Relaxed point defects in NaBSiO4 (I-4)

Each is one defect in a periodic cell, named by the atoms that it adds and removes. Nearby atoms may have rearranged, and its site needn't be the most stable one. Unless it was free, the lattice is the bulk crystal's, which may come from another functional.

One Si vacancy (B15Na15O60Si14), relaxed in r2SCAN:
104
Lattice="9.3925 4.6963 0 4.6963 -9.3925 0 -21.1332 7.0444 -10.1991" pbc="T T T"
Si -16.473 2.414 -10.198
Na -9.394 4.674 -10.196
Na -14.082 4.751 -10.134
Si -16.409 7.067 -10.123
Na -18.663 4.671 -10.037
O -20.218 6.671 -9.82
O -11.146 -1.017 -9.359
O -7.25 1.228 -9.386
O -11.252 3.613 -9.351
O -12.336 1.121 -9.261
O -15.918 3.658 -9.337
O -12.287 5.841 -9.253
O -11.124 8.267 -9.318
O -16.937 5.866 -9.157
O -7.631 5.9 -9.2
B -11.714 0.024 -8.513
B -6.897 0.016 -8.543
B -11.742 4.685 -8.508
B -16.392 4.725 -8.424
B -7.158 5.04 -8.256
O -8.155 -0.347 -7.9
O -5.832 5.058 -7.936
O -12.785 -0.601 -7.684
O -10.65 0.579 -7.662
O -12.805 4.146 -7.658
O -10.598 5.214 -7.723
O -5.873 0.47 -7.64
O -8.058 4.226 -7.614
O -15.271 5.226 -7.644
O -8.079 8.822 -7.605
Na -7.094 -2.306 -6.954
Si -9.357 0.025 -6.863
Na -7.057 2.272 -6.888
Na -11.796 2.312 -6.764
Si -4.656 4.611 -6.83
Si -9.428 4.665 -6.769
Si -4.652 -0.052 -6.728
Si 0.054 -0.015 -6.747
Na -2.303 2.323 -6.686
Na -7.103 7.145 -6.427
O -9.921 3.368 -5.967
O -5.29 3.375 -6.006
O -0.38 3.411 -6.016
O -4.248 5.901 -5.96
O -5.259 -1.318 -5.903
O -0.524 -1.27 -5.911
O -8.806 1.21 -5.895
O 0.624 1.216 -5.867
O -4.199 -3.522 -5.844
O -4.148 1.197 -5.838
B -0.029 -2.366 -5.086
B -9.377 2.3 -5.098
B -4.71 2.343 -5.099
B 0.042 2.317 -5.096
B -4.744 -2.394 -5.048
O -1.14 1.847 -4.377
O -3.606 2.989 -4.388
O -1.147 -2.913 -4.307
O -3.618 -1.853 -4.301
O 1.09 -1.863 -4.306
O -5.795 1.829 -4.258
O -8.302 2.876 -4.281
O -1.106 6.471 -4.309
O 3.57 1.782 -4.212
O 1.076 2.844 -4.2
Si -2.399 2.355 -3.469
Si -2.377 -2.365 -3.372
Si 2.34 -2.376 -3.417
Si 7.027 -2.367 -3.375
Na -4.762 -0.078 -3.359
Na 4.711 -0.024 -3.397
Na -0.036 4.652 -3.414
Na -0.047 -4.701 -3.329
Si 2.321 2.308 -3.317
Na -0.131 0.114 -2.783
O -3.038 1.086 -2.728
O 2.909 -1.107 -2.564
O 2.848 -5.813 -2.537
O 1.797 -3.614 -2.527
O 6.459 -3.639 -2.536
O -1.898 -1.136 -2.491
O 6.484 1.049 -2.521
O 7.557 -1.142 -2.448
O 1.825 1.077 -2.375
O 2.849 3.56 -2.424
B 2.3 -4.729 -1.724
B 6.975 -4.709 -1.667
B 2.39 -0.079 -1.663
B 7.016 -0.008 -1.665
B -2.448 0.132 -1.712
O 1.287 -0.866 -0.981
O -1.47 0.65 -0.964
O 5.728 4.19 -1.025
O 1.187 -5.269 -0.931
O 5.838 -5.268 -0.887
O 3.38 -4.185 -0.861
O 5.92 -0.553 -0.85
O 8.12 0.56 -0.862
O 7.985 -4.141 -0.796
O 3.408 0.448 -0.778
Na 7.293 2.716 -0.206
Na 6.97 -7.092 -0.042
Si 9.302 -4.689 -0.01
Si 9.381 0.005 -0.005
